Relaxed crystal structures

CaRe2O8 (P-3m1), relaxed in r2SCAN:
{"group": "P-3m1", "cell": {"a": 6.19, "c": 6.185}, "sites": [["Ca", "1a", 0, 0, 0], ["Re", "2d", "1/3", "2/3", 0.2987], ["O", "2d", "1/3", "2/3", 0.575], ["O", "6i", 0.1808, 0.8192, 0.2066]]}

Ca5Mo2Re6O32 (P-1), relaxed in r2SCAN:
{"group": "P-1", "cell": {"a": 12.577, "b": 5.996, "c": 12.32, "alpha": 89.74, "beta": 116.95, "gamma": 89.75}, "sites": [["Ca", "1a", 0, 0, 0], ["Ca", "1g", 0, 0.5, 0.5], ["Ca", "1e", 0.5, 0.5, 0], ["Ca", "2i", 0.7525, 1.0003, 0.7375], ["Mo", "2i", 0.9778, 0.4998, 0.8141], ["Re", "2i", 0.7321, 0.9983, 0.0573], ["Re", "2i", 0.2287, 1.0117, 0.578], ["Re", "2i", 0.4789, 0.4975, 0.3116], ["O", "2i", 0.1248, 0.4946, 0.9213], ["O", "2i", 0.9092, 0.2494, 0.8354], ["O", "2i", 0.9109, 0.7509, 0.8379], ["O", "2i", -0.0324, 0.505, 0.668], ["O", "2i", 0.8466, 0.992, 0.2012], ["O", "2i", 0.7916, 0.0015, 0.9532], ["O", "2i", 0.642, 0.7692, 0.0338], ["O", "2i", 0.6457, 0.2333, 0.0379], ["O", "2i", 0.3608, 0.9718, 0.7063], ["O", "2i", 0.2549, 1.0134, 0.4511], ["O", "2i", 0.167, 0.2645, 0.5873], ["O", "2i", 0.1308, 0.7997, 0.5638], ["O", "2i", 0.6013, 0.4914, 0.4508], ["O", "2i", 0.5249, 0.5083, 0.1988], ["O", "2i", 0.3933, 0.2621, 0.2937], ["O", "2i", 0.394, 0.7329, 0.3004]]}

CaRe2O8 (I-4), relaxed in r2SCAN:
{"group": "I-4", "cell": {"a": 5.335, "c": 11.47}, "sites": [["Ca", "2b", 0, 0, 0.5], ["Re", "2a", 0, 0, 0], ["Re", "2d", 0, 0.5, 0.75], ["O", "8g", 0.1485, 0.7717, 0.0821], ["O", "8g", 0.8731, 0.7327, 0.6627]]}

RbCa2Mo2ReO12 (C2/c), relaxed in r2SCAN:
{"group": "I2/a", "cell": {"a": 5.308, "b": 36.375, "c": 5.396, "beta": 88.3}, "sites": [["Rb", "4e", 0.75, 0.0442, 0.5], ["Ca", "4e", 0.75, 0.1358, 0], ["Ca", "4e", 0.25, 0.2116, 0], ["Re", "4e", 0.25, 0.0556, 0], ["Mo", "4e", 0.25, 0.1375, 0.5], ["Mo", "4e", 0.75, 0.2104, 0.5], ["O", "8f", -0.0045, 0.0811, 0.113], ["O", "8f", 0.3399, 0.0265, 0.233], ["O", "8f", 0.4097, 0.1617, 0.7416], ["O", "8f", 0.0278, 0.109, 0.6515], ["O", "8f", 0.5127, 0.2378, 0.6467], ["O", "8f", 0.9049, 0.1849, 0.7351]]}

RbTlCa2Re2O10 (P4/nmm), relaxed in r2SCAN:
{"group": "P4/nmm", "origin": 2, "cell": {"a": 5.58, "c": 19.379}, "sites": [["Rb", "2c", 0.25, 0.25, 0.1615], ["Tl", "2c", 0.25, 0.25, 0.6552], ["Ca", "2a", 0.75, 0.25, 0], ["Ca", "2b", 0.75, 0.25, 0.5], ["Re", "2c", 0.25, 0.25, 0.3996], ["Re", "2c", 0.25, 0.25, 0.8995], ["O", "2c", 0.25, 0.25, 0.3109], ["O", "2c", 0.25, 0.25, 0.8099], ["O", "8j", 0.0271, 0.0271, 0.4273], ["O", "8j", 0.0283, 0.0283, 0.9274]]}

KNaCa2Re2O10 (P4/nmm), relaxed in r2SCAN:
{"group": "P4/nmm", "origin": 2, "cell": {"a": 5.561, "c": 17.942}, "sites": [["K", "2c", 0.25, 0.25, 0.1564], ["Na", "2c", 0.25, 0.25, 0.6429], ["Ca", "2a", 0.75, 0.25, 0], ["Ca", "2b", 0.75, 0.25, 0.5], ["Re", "2c", 0.25, 0.25, 0.3919], ["Re", "2c", 0.25, 0.25, 0.8901], ["O", "2c", 0.25, 0.25, 0.2965], ["O", "2c", 0.25, 0.25, 0.7932], ["O", "8j", 0.0258, 0.0258, 0.4211], ["O", "8j", 0.0285, 0.0285, 0.9213]]}

NaCa2ReO6 (P21/c), relaxed in r2SCAN:
{"group": "P2_1/n", "cell": {"a": 5.45, "b": 5.798, "c": 7.866, "beta": 91.2}, "sites": [["Re", "2a", 0, 0, 0], ["Na", "2d", 0, 0, 0.5], ["Ca", "4e", 0.5209, 0.9329, 0.242], ["O", "4e", 0.1196, 0.0558, 0.2215], ["O", "4e", 0.7188, 0.1713, 0.0483], ["O", "4e", 0.1587, 0.2689, 0.9256]]}

K2NaTlCa4Re4O20 (Pmma), relaxed in r2SCAN:
{"group": "Pmma", "cell": {"a": 7.879, "b": 7.872, "c": 18.545}, "sites": [["K", "2e", 0.25, 0, 0.1572], ["K", "2f", 0.25, 0.5, 0.8428], ["Na", "2e", 0.25, 0, 0.637], ["Tl", "2f", 0.25, 0.5, 0.3427], ["Ca", "4g", 0, 0.2479, 0], ["Ca", "4h", 0, 0.2499, 0.5], ["Re", "2e", 0.25, 0, 0.3953], ["Re", "2e", 0.25, 0, 0.8924], ["Re", "2f", 0.25, 0.5, 0.6059], ["Re", "2f", 0.25, 0.5, 0.103], ["O", "2e", 0.25, 0, 0.3027], ["O", "2e", 0.25, 0, 0.7988], ["O", "2f", 0.25, 0.5, 0.6986], ["O", "2f", 0.25, 0.5, 0.1963], ["O", "4i", 0.0253, 0, 0.4222], ["O", "4k", 0.25, 0.2215, 0.4267], ["O", "4i", 0.0283, 0, 0.9227], ["O", "4k", 0.25, 0.2218, 0.9219], ["O", "4j", 0.0287, 0.5, 0.5746], ["O", "4k", 0.25, 0.2751, 0.5792], ["O", "4j", 0.0275, 0.5, 0.0749], ["O", "4k", 0.25, 0.2774, 0.074]]}

CsNaCa2Re2O10 (P4/nmm), relaxed in r2SCAN:
{"group": "P4/nmm", "origin": 2, "cell": {"a": 5.557, "c": 18.548}, "sites": [["Cs", "2c", 0.25, 0.25, 0.0914], ["Na", "2c", 0.25, 0.25, 0.5956], ["Ca", "4f", 0.75, 0.25, 0.2753], ["Re", "2c", 0.25, 0.25, 0.3806], ["Re", "2c", 0.25, 0.25, 0.8301], ["O", "2c", 0.25, 0.25, 0.4732], ["O", "2c", 0.25, 0.25, 0.924], ["O", "8j", 0.0266, 0.0266, 0.3513], ["O", "8j", 0.0277, 0.0277, 0.801]]}

CsNaCa2Re2O10 (P4/nmm), relaxed in PBEsol:
{"group": "P4/nmm", "origin": 2, "cell": {"a": 5.545, "c": 18.438}, "sites": [["Cs", "2c", 0.25, 0.25, 0.0924], ["Na", "2c", 0.25, 0.25, 0.5959], ["Ca", "4f", 0.75, 0.25, 0.2735], ["Re", "2c", 0.25, 0.25, 0.3786], ["Re", "2c", 0.25, 0.25, 0.8319], ["O", "2c", 0.25, 0.25, 0.4721], ["O", "2c", 0.25, 0.25, 0.9264], ["O", "8j", 0.0257, 0.0257, 0.3494], ["O", "8j", 0.0267, 0.0267, 0.8026]]}

RbCa2Mo2ReO12 (P2/c), relaxed in r2SCAN:
{"group": "P2/a", "cell": {"a": 5.381, "b": 36.547, "c": 5.321, "beta": 91.17}, "sites": [["Rb", "2f", 0.75, 0.0516, 0.5], ["Rb", "2e", 0.75, 0.1431, 0], ["Ca", "2e", 0.25, 0.2332, 0], ["Ca", "2f", 0.25, 0.3087, 0.5], ["Ca", "2f", 0.75, 0.385, 0.5], ["Ca", "2e", 0.75, 0.4619, 0], ["Re", "2e", 0.25, 0.0461, 0], ["Re", "2f", 0.25, 0.1526, 0.5], ["Mo", "2f", 0.75, 0.235, 0.5], ["Mo", "2e", 0.75, 0.3077, 0], ["Mo", "2e", 0.25, 0.3856, 0], ["Mo", "2f", 0.25, 0.4612, 0.5], ["O", "4g", 0.0064, 0.0739, 0.0856], ["O", "4g", 0.3439, 0.0188, 0.2487], ["O", "4g", 0.3601, 0.1782, 0.7533], ["O", "4g", 0.0156, 0.1236, 0.5898], ["O", "4g", 0.5069, 0.2591, 0.6599], ["O", "4g", 0.9001, 0.2067, 0.722], ["O", "4g", 0.8968, 0.3349, 0.236], ["O", "4g", 0.5148, 0.2821, 0.1551], ["O", "4g", 0.0119, 0.4116, 0.1442], ["O", "4g", 0.395, 0.359, 0.2412], ["O", "4g", 0.3949, 0.488, 0.7404], ["O", "4g", 0.0115, 0.4353, 0.6441]]}

RbCa2Mo2ReO12 (C2/c), relaxed in r2SCAN:
{"group": "C2/c", "cell": {"a": 17.184, "b": 10.025, "c": 10.439, "beta": 123.21}, "sites": [["Rb", "4c", 0.25, 0.25, 0], ["Ca", "8f", 0.8957, 0.736, 0.4368], ["Re", "4e", 0, 0.0369, 0.75], ["Mo", "8f", 0.1465, 0.6107, 0.7445], ["O", "8f", 0.9399, 0.9395, 0.588], ["O", "8f", 0.0511, 0.6794, 0.575], ["O", "8f", 0.8593, 0.6531, 0.5975], ["O", "8f", 0.9222, 0.863, 0.2618], ["O", "8f", 0.8525, 0.5656, 0.2669], ["O", "8f", 0.7499, 0.8259, 0.269]]}
